Relaxed structures: Pm-3m Sc3InN(100) on Pm-3m CsPbF3(100)

5 cells of Sc3InN(100) on 4 of CsPbF3(100), with [02-1] along [010]; the film is strained by −3.6% and −3.6% in the plane and +2.7% along its normal. The learned potential PET-MAD placed the film on the substrate, for up to three pairs of terminations. DFT then relaxed up to 6 Å on each side of the interface, with the rest of the substrate held and the rest of the film rigid, and the same atoms of each slab alone.

The interface (16 Cs, 48 F, 15 In, 15 N, 16 Pb and 45 Sc atoms), relaxed in r2SCAN+rVV10:
155
Lattice="9.603 0 0 0 9.603 0 0 0 44.8" pbc="T T F"
F 2.376 2.401 6.922
F 7.177 2.401 6.922
F 2.376 7.202 6.922
F 7.177 7.202 6.922
Cs 0.022 0.003 7.086
Cs 4.823 0.003 7.086
Cs 0.022 4.804 7.086
Cs 4.823 4.804 7.086
F 2.346 0.023 9.113
F 7.148 0.023 9.113
F 0.057 2.371 9.107
F 4.858 2.371 9.107
F 2.346 4.824 9.113
F 7.148 4.824 9.113
F 0.057 7.172 9.107
F 4.858 7.172 9.107
Pb 2.434 2.416 9.221
Pb 7.235 2.416 9.221
Pb 2.434 7.218 9.221
Pb 7.235 7.218 9.221
Cs 0 0 11.762
Cs 4.801 0 11.762
F 2.401 2.401 11.762
F 7.202 2.401 11.762
Cs 0 4.801 11.762
Cs 4.801 4.801 11.762
F 2.401 7.202 11.762
F 7.202 7.202 11.762
F 2.401 0 14.162
F 7.202 0 14.162
F 0 2.401 14.162
Pb 2.401 2.401 14.162
F 4.801 2.401 14.162
Pb 7.202 2.401 14.162
F 2.401 4.801 14.162
F 7.202 4.801 14.162
F 0 7.202 14.162
Pb 2.401 7.202 14.162
F 4.801 7.202 14.162
Pb 7.202 7.202 14.162
Cs 0 0 16.563
Cs 4.801 0 16.563
F 2.401 2.401 16.563
F 7.202 2.401 16.563
Cs 0 4.801 16.563
Cs 4.801 4.801 16.563
F 2.401 7.202 16.563
F 7.202 7.202 16.563
F 2.401 0 18.964
F 7.202 0 18.964
F 0 2.401 18.964
Pb 2.401 2.401 18.964
F 4.801 2.401 18.964
Pb 7.202 2.401 18.964
F 2.401 4.801 18.964
F 7.202 4.801 18.964
F 0 7.202 18.964
Pb 2.401 7.202 18.964
F 4.801 7.202 18.964
Pb 7.202 7.202 18.964
Cs 4.785 4.724 21.112
Cs 0.13 4.889 21.105
Cs 9.384 9.462 21.273
Cs 5.175 0.194 21.413
F 2.83 2.676 21.44
F 7.042 2.501 21.471
F 2.167 6.879 21.462
F 7.461 7.29 21.451
F 2.413 0.087 22.481
F 0.16 2.348 22.561
F 4.786 7.186 22.561
Pb 2.229 2.104 23.52
Pb 7.705 3.232 23.629
Pb 6.947 6.437 23.58
Pb 2.755 7.457 23.553
F 7.634 0.148 23.847
F 2.498 5.045 24.06
F 9.562 6.424 24.076
F 4.635 1.297 24.155
F 5.274 4.172 24.21
Sc 7.417 0.282 25.771
Sc 9.321 6.044 26.018
Sc 4.525 1.272 26.119
Sc 2.587 5.063 26.061
Sc 5.445 4.174 26.172
Sc 0.646 8.899 26.444
N 9.266 1.182 26.539
Sc 1.59 2.184 26.522
Sc 8.329 3.136 26.533
N 3.52 3.16 26.545
N 7.392 5.103 26.504
N 1.638 6.976 26.538
Sc 6.438 7.077 26.505
Sc 3.558 7.99 26.509
N 5.498 9.004 26.529
In 2.589 0.284 28.724
Sc 9.252 1.196 28.711
In 6.412 2.236 28.714
Sc 3.578 3.188 28.668
In 0.67 4.12 28.714
Sc 7.4 5.104 28.683
In 4.509 6.054 28.705
Sc 1.598 6.948 28.679
In 8.359 7.954 28.721
Sc 5.522 9.014 28.679
Sc 7.389 0.287 30.97
Sc 4.508 1.248 30.97
N 9.309 1.248 30.97
Sc 1.627 2.208 30.97
N 3.547 3.168 30.97
Sc 8.349 3.168 30.97
Sc 5.468 4.129 30.97
Sc 2.587 5.089 30.97
N 7.389 5.089 30.97
Sc 9.309 6.049 30.97
N 1.627 7.01 30.97
Sc 6.428 7.01 30.97
Sc 3.547 7.97 30.97
Sc 0.666 8.93 30.97
N 5.468 8.93 30.97
In 2.589 0.285 33.214
Sc 9.312 1.248 33.24
In 6.43 2.206 33.214
Sc 3.55 3.169 33.24
In 0.668 4.126 33.214
Sc 7.391 5.09 33.24
In 4.509 6.047 33.214
Sc 1.629 7.01 33.24
In 8.351 7.968 33.214
Sc 5.471 8.931 33.24
Sc 7.39 0.286 35.525
Sc 4.509 1.245 35.522
N 9.31 1.244 35.493
Sc 1.628 2.206 35.525
N 3.549 3.164 35.493
Sc 8.35 3.166 35.522
Sc 5.469 4.127 35.525
Sc 2.588 5.086 35.522
N 7.39 5.085 35.493
Sc 9.31 6.048 35.525
N 1.628 7.006 35.493
Sc 6.43 7.007 35.522
Sc 3.548 7.968 35.525
Sc 0.668 8.927 35.522
N 5.469 8.926 35.493
In 2.587 0.284 37.689
In 6.428 2.205 37.689
In 0.666 4.126 37.689
In 4.507 6.046 37.689
In 8.348 7.967 37.689
Sc 9.309 1.248 37.758
Sc 3.548 3.168 37.758
Sc 7.389 5.089 37.758
Sc 1.627 7.01 37.758
Sc 5.468 8.93 37.758

The strained slab of Pm-3m Sc3InN(100) alone (15 In, 15 N and 45 Sc atoms), relaxed in r2SCAN+rVV10:
75
Lattice="9.603 0 0 0 9.603 0 0 0 25.6" pbc="T T F"
Sc 7.485 0.294 7.082
Sc 4.601 1.256 7.083
Sc 1.723 2.215 7.082
Sc 8.442 3.176 7.083
Sc 5.564 4.136 7.082
Sc 2.68 5.097 7.083
Sc 9.406 6.056 7.082
Sc 6.521 7.017 7.083
Sc 3.644 7.977 7.082
Sc 0.76 8.938 7.083
N 9.405 1.254 7.251
N 3.643 3.174 7.251
N 7.485 5.095 7.251
N 1.723 7.015 7.251
N 5.564 8.936 7.251
In 2.687 0.296 9.434
In 6.528 2.217 9.434
In 0.766 4.137 9.434
In 4.608 6.058 9.434
In 8.449 7.979 9.434
Sc 9.408 1.258 9.454
Sc 3.646 3.179 9.454
Sc 7.487 5.099 9.454
Sc 1.726 7.02 9.454
Sc 5.567 8.941 9.454
Sc 7.486 0.297 11.73
Sc 4.605 1.258 11.73
N 9.407 1.258 11.73
Sc 1.724 2.218 11.73
N 3.645 3.178 11.73
Sc 8.447 3.178 11.73
Sc 5.566 4.139 11.73
Sc 2.685 5.099 11.73
N 7.486 5.099 11.73
Sc 9.407 6.059 11.73
N 1.724 7.019 11.73
Sc 6.526 7.019 11.73
Sc 3.645 7.98 11.73
Sc 0.764 8.94 11.73
N 5.566 8.94 11.73
In 2.687 0.295 13.974
Sc 9.409 1.258 14
In 6.528 2.216 13.974
Sc 3.648 3.179 14
In 0.766 4.136 13.974
Sc 7.489 5.099 14
In 4.607 6.057 13.974
Sc 1.727 7.02 14
In 8.448 7.977 13.974
Sc 5.568 8.941 14
Sc 7.487 0.296 16.285
Sc 4.607 1.255 16.282
N 9.408 1.254 16.253
Sc 1.726 2.216 16.285
N 3.646 3.174 16.253
Sc 8.448 3.175 16.282
Sc 5.567 4.137 16.285
Sc 2.686 5.096 16.282
N 7.488 5.095 16.253
Sc 9.408 6.057 16.285
N 1.726 7.016 16.253
Sc 6.527 7.017 16.282
Sc 3.646 7.978 16.285
Sc 0.766 8.937 16.282
N 5.567 8.936 16.253
In 2.684 0.294 18.449
In 6.526 2.215 18.449
In 0.764 4.136 18.449
In 4.605 6.056 18.449
In 8.446 7.977 18.449
Sc 9.407 1.258 18.517
Sc 3.646 3.178 18.517
Sc 7.487 5.099 18.517
Sc 1.725 7.019 18.517
Sc 5.566 8.94 18.517

The interface (16 Cs, 48 F, 15 In, 15 N, 16 Pb and 45 Sc atoms), relaxed in r2SCAN+rVV10:
155
Lattice="9.603 0 0 0 9.603 0 0 0 44.8" pbc="T T F"
Pb 2.391 2.399 6.985
Pb 7.192 2.399 6.985
Pb 2.391 7.2 6.985
Pb 7.192 7.2 6.985
F 2.389 0.002 7.395
F 7.191 0.002 7.395
F 4.801 2.4 7.395
F 9.602 2.4 7.395
F 2.389 4.804 7.395
F 7.191 4.804 7.395
F 4.801 7.201 7.395
F 9.602 7.201 7.395
F 2.397 2.399 9.193
F 7.199 2.399 9.193
F 2.397 7.201 9.193
F 7.199 7.201 9.193
Cs 4.796 -0.001 9.334
Cs 9.597 -0.001 9.334
Cs 4.796 4.801 9.334
Cs 9.597 4.801 9.334
F 2.401 0 11.684
F 7.202 0 11.684
F 0 2.401 11.684
Pb 2.401 2.401 11.684
F 4.801 2.401 11.684
Pb 7.202 2.401 11.684
F 2.401 4.801 11.684
F 7.202 4.801 11.684
F 0 7.202 11.684
Pb 2.401 7.202 11.684
F 4.801 7.202 11.684
Pb 7.202 7.202 11.684
Cs 0 0 14.084
Cs 4.801 0 14.084
F 2.401 2.401 14.084
F 7.202 2.401 14.084
Cs 0 4.801 14.084
Cs 4.801 4.801 14.084
F 2.401 7.202 14.084
F 7.202 7.202 14.084
F 2.401 0 16.485
F 7.202 0 16.485
F 0 2.401 16.485
Pb 2.401 2.401 16.485
F 4.801 2.401 16.485
Pb 7.202 2.401 16.485
F 2.401 4.801 16.485
F 7.202 4.801 16.485
F 0 7.202 16.485
Pb 2.401 7.202 16.485
F 4.801 7.202 16.485
Pb 7.202 7.202 16.485
Cs 0 0 18.886
Cs 4.801 0 18.886
F 2.401 2.401 18.886
F 7.202 2.401 18.886
Cs 0 4.801 18.886
Cs 4.801 4.801 18.886
F 2.401 7.202 18.886
F 7.202 7.202 18.886
F 7.178 0.003 20.784
F 9.602 2.408 20.783
F 9.596 7.182 20.782
F 2.403 9.598 20.782
F 4.813 2.445 20.873
F 2.448 4.786 20.869
F 7.15 4.814 20.873
F 4.784 7.147 20.869
Pb 2.373 2.381 21.185
Pb 7.215 2.374 21.186
Pb 2.378 7.223 21.18
Pb 7.223 7.218 21.181
Cs 0.015 4.789 22.978
Cs 4.756 9.585 22.978
Cs 4.815 4.827 23.104
Cs 9.563 9.565 23.15
F 7.014 0.94 24.137
F 0.926 2.494 24.131
F 8.514 7.005 24.12
F 2.499 8.529 24.114
Sc 6.722 0.928 26.114
Sc 0.922 2.752 26.112
Sc 8.532 6.727 26.104
Sc 2.746 8.538 26.102
In 3.805 1.863 26.367
In 7.599 3.815 26.359
Sc 4.723 4.732 26.421
In 1.856 5.662 26.374
In 5.652 7.606 26.364
In 9.534 9.537 26.6
Sc 1.862 0.895 28.544
Sc 8.569 1.869 28.544
Sc 9.528 4.736 28.488
Sc 0.888 7.604 28.545
Sc 7.597 8.576 28.545
Sc 4.729 9.536 28.488
N 6.649 0.895 28.594
N 0.887 2.815 28.594
Sc 5.706 2.809 28.556
Sc 2.801 3.759 28.559
N 4.728 4.736 28.62
Sc 6.654 5.714 28.556
Sc 3.751 6.663 28.559
N 8.569 6.657 28.595
N 2.808 8.577 28.595
Sc 6.647 0.89 30.829
Sc 0.882 2.817 30.829
Sc 4.728 4.736 30.834
Sc 8.574 6.655 30.829
Sc 2.809 8.582 30.83
In 3.772 1.852 30.855
In 7.612 3.779 30.856
In 1.844 5.692 30.856
In 5.685 7.62 30.856
In 9.53 9.537 30.86
Sc 1.847 0.895 33.105
N 6.649 0.895 33.105
Sc 8.569 1.855 33.105
N 0.887 2.815 33.105
Sc 5.688 2.815 33.105
Sc 2.808 3.776 33.105
N 4.728 4.736 33.105
Sc 9.53 4.736 33.105
Sc 6.649 5.696 33.105
Sc 3.768 6.656 33.105
N 8.569 6.656 33.105
Sc 0.887 7.617 33.105
N 2.808 8.577 33.105
Sc 7.609 8.577 33.105
Sc 4.728 9.537 33.105
Sc 6.65 0.895 35.381
In 3.771 1.854 35.399
Sc 0.888 2.816 35.381
In 7.612 3.774 35.399
Sc 4.729 4.736 35.381
In 1.85 5.695 35.399
Sc 8.571 6.657 35.381
In 5.691 7.616 35.399
Sc 2.809 8.578 35.381
In 9.533 9.536 35.399
N 6.647 0.89 37.584
N 0.886 2.811 37.584
N 4.727 4.731 37.584
N 8.568 6.652 37.584
N 2.806 8.573 37.584
Sc 1.844 0.892 37.753
Sc 8.568 1.851 37.752
Sc 5.685 2.812 37.753
Sc 2.807 3.772 37.752
Sc 9.526 4.733 37.753
Sc 6.648 5.692 37.752
Sc 3.764 6.654 37.753
Sc 0.886 7.613 37.752
Sc 7.605 8.574 37.753
Sc 4.727 9.533 37.752

The strained slab of Pm-3m Sc3InN(100) alone (15 In, 15 N and 45 Sc atoms), relaxed in r2SCAN+rVV10:
75
Lattice="9.603 0 0 0 9.603 0 0 0 25.6" pbc="T T F"
Sc 6.639 0.889 7.052
Sc 0.877 2.81 7.052
Sc 4.718 4.731 7.052
Sc 8.56 6.651 7.052
Sc 2.798 8.572 7.052
In 3.758 1.85 7.175
In 7.599 3.771 7.175
In 1.838 5.691 7.175
In 5.679 7.612 7.175
In 9.52 9.533 7.176
Sc 1.838 0.89 9.318
Sc 8.56 1.851 9.318
Sc 5.679 2.811 9.318
Sc 2.798 3.771 9.318
Sc 9.52 4.731 9.318
Sc 6.639 5.691 9.318
Sc 3.758 6.652 9.318
Sc 0.878 7.612 9.318
Sc 7.599 8.572 9.318
Sc 4.719 9.533 9.318
N 6.639 0.89 9.353
N 0.877 2.811 9.353
N 4.719 4.731 9.353
N 8.56 6.652 9.353
N 2.798 8.572 9.353
Sc 6.639 0.89 11.6
In 3.758 1.851 11.621
Sc 0.877 2.811 11.6
In 7.599 3.771 11.621
Sc 4.718 4.731 11.6
In 1.838 5.692 11.621
Sc 8.559 6.652 11.6
In 5.679 7.612 11.621
Sc 2.798 8.573 11.6
In 9.52 9.533 11.621
Sc 1.838 0.891 13.871
N 6.639 0.891 13.871
Sc 8.56 1.851 13.871
N 0.877 2.811 13.871
Sc 5.679 2.811 13.871
Sc 2.798 3.772 13.871
N 4.718 4.732 13.871
Sc 9.52 4.732 13.871
Sc 6.639 5.692 13.871
Sc 3.758 6.652 13.871
N 8.56 6.652 13.871
Sc 0.877 7.613 13.871
N 2.798 8.573 13.871
Sc 7.599 8.573 13.871
Sc 4.718 9.533 13.871
Sc 6.641 0.891 16.147
Sc 0.879 2.812 16.147
Sc 4.72 4.732 16.147
Sc 8.561 6.653 16.147
Sc 2.799 8.573 16.147
In 3.761 1.85 16.165
In 7.602 3.77 16.165
In 1.84 5.691 16.165
In 5.682 7.612 16.165
In 9.523 9.532 16.165
N 6.638 0.886 18.35
N 0.876 2.807 18.35
N 4.717 4.728 18.35
N 8.558 6.648 18.35
N 2.797 8.569 18.35
Sc 1.834 0.888 18.519
Sc 8.559 1.847 18.518
Sc 5.675 2.808 18.519
Sc 2.797 3.768 18.518
Sc 9.517 4.729 18.519
Sc 6.638 5.688 18.518
Sc 3.755 6.65 18.519
Sc 0.876 7.609 18.518
Sc 7.596 8.57 18.519
Sc 4.718 9.529 18.518

The interface (16 Cs, 48 F, 15 In, 15 N, 16 Pb and 45 Sc atoms), relaxed in r2SCAN+rVV10:
155
Lattice="9.603 0 0 0 9.603 0 0 0 44.8" pbc="T T F"
F 2.376 2.401 6.848
F 7.177 2.401 6.848
F 2.376 7.202 6.848
F 7.177 7.202 6.848
Cs 0.022 0.003 7.012
Cs 4.823 0.003 7.012
Cs 0.022 4.804 7.012
Cs 4.823 4.804 7.012
F 2.346 0.023 9.039
F 7.148 0.023 9.039
F 0.057 2.371 9.034
F 4.858 2.371 9.034
F 2.346 4.824 9.039
F 7.148 4.824 9.039
F 0.057 7.172 9.034
F 4.858 7.172 9.034
Pb 2.434 2.416 9.148
Pb 7.235 2.416 9.148
Pb 2.434 7.218 9.148
Pb 7.235 7.218 9.148
Cs 0 0 11.688
Cs 4.801 0 11.688
F 2.401 2.401 11.688
F 7.202 2.401 11.688
Cs 0 4.801 11.688
Cs 4.801 4.801 11.688
F 2.401 7.202 11.688
F 7.202 7.202 11.688
F 2.401 0 14.089
F 7.202 0 14.089
F 0 2.401 14.089
Pb 2.401 2.401 14.089
F 4.801 2.401 14.089
Pb 7.202 2.401 14.089
F 2.401 4.801 14.089
F 7.202 4.801 14.089
F 0 7.202 14.089
Pb 2.401 7.202 14.089
F 4.801 7.202 14.089
Pb 7.202 7.202 14.089
Cs 0 0 16.49
Cs 4.801 0 16.49
F 2.401 2.401 16.49
F 7.202 2.401 16.49
Cs 0 4.801 16.49
Cs 4.801 4.801 16.49
F 2.401 7.202 16.49
F 7.202 7.202 16.49
F 2.401 0 18.89
F 7.202 0 18.89
F 0 2.401 18.89
Pb 2.401 2.401 18.89
F 4.801 2.401 18.89
Pb 7.202 2.401 18.89
F 2.401 4.801 18.89
F 7.202 4.801 18.89
F 0 7.202 18.89
Pb 2.401 7.202 18.89
F 4.801 7.202 18.89
Pb 7.202 7.202 18.89
Cs 4.82 0.039 21.078
Cs 9.534 0.042 21.158
Cs 4.683 4.904 21.207
Cs 9.516 4.854 21.161
F 2.598 2.137 21.314
F 2.334 6.891 21.338
F 7.014 7.423 21.309
F 7.639 2.416 21.357
F 7.092 5.083 22.817
F 9.354 7.249 22.87
F 7.101 0.13 22.959
F 4.623 7.348 22.974
Pb 7.187 7.214 23.479
Pb 6.931 2.338 23.628
Pb 2.42 7.617 23.581
Pb 1.962 2.753 23.918
F 1.111 0.416 24.292
F 4.408 1.903 24.314
F 9.091 3.52 24.322
F 2.743 5.364 24.318
Sc 0.954 0.003 26.27
Sc 4.722 1.839 26.31
Sc 8.713 3.778 26.298
Sc 2.89 5.619 26.34
Sc 6.699 7.616 26.489
In 7.658 0.901 26.55
In 5.782 4.726 26.567
In 0.001 6.679 26.56
In 3.828 8.548 26.572
In 1.925 2.811 26.783
Sc 2.881 0.863 28.732
Sc 9.576 1.847 28.72
Sc 6.716 2.82 28.685
Sc 3.865 3.778 28.739
Sc 0.947 4.76 28.727
Sc 7.688 5.691 28.701
Sc 4.794 6.643 28.709
Sc 1.907 7.613 28.688
N 6.718 7.615 28.742
Sc 8.642 8.586 28.685
Sc 5.747 9.54 28.694
N 4.798 1.848 28.762
N 8.638 3.777 28.757
N 2.878 5.694 28.76
N 0.95 9.534 28.758
In 7.672 0.893 31.015
Sc 4.799 1.85 30.997
In 1.916 2.813 31.022
Sc 8.638 3.772 30.995
In 5.764 4.736 31.021
Sc 2.873 5.695 30.997
In 9.595 6.66 31.018
Sc 6.719 7.618 30.986
In 3.836 8.569 31.019
Sc 0.952 9.535 30.995
Sc 2.876 0.893 33.268
N 4.796 1.853 33.268
Sc 9.598 1.853 33.268
Sc 6.717 2.813 33.268
Sc 3.836 3.774 33.268
N 8.637 3.774 33.268
Sc 0.955 4.734 33.268
N 2.876 5.694 33.268
Sc 7.677 5.694 33.268
Sc 4.796 6.654 33.268
Sc 1.915 7.615 33.268
N 6.717 7.615 33.268
Sc 8.637 8.575 33.268
N 0.955 9.535 33.268
Sc 5.757 9.535 33.268
Sc 4.798 1.853 35.543
Sc 8.639 3.774 35.543
Sc 2.877 5.695 35.543
Sc 6.718 7.615 35.543
Sc 0.957 9.536 35.543
In 7.68 0.892 35.561
In 1.918 2.812 35.561
In 5.76 4.733 35.561
In 9.601 6.653 35.561
In 3.839 8.574 35.561
N 4.795 1.849 37.746
N 8.636 3.769 37.746
N 2.874 5.69 37.746
N 6.716 7.61 37.746
N 0.954 9.531 37.746
Sc 2.875 0.889 37.914
Sc 9.594 1.85 37.915
Sc 6.716 2.809 37.914
Sc 3.833 3.771 37.915
Sc 0.954 4.73 37.914
Sc 7.674 5.691 37.915
Sc 4.795 6.651 37.914
Sc 1.912 7.612 37.915
Sc 8.637 8.571 37.914
Sc 5.753 9.533 37.915
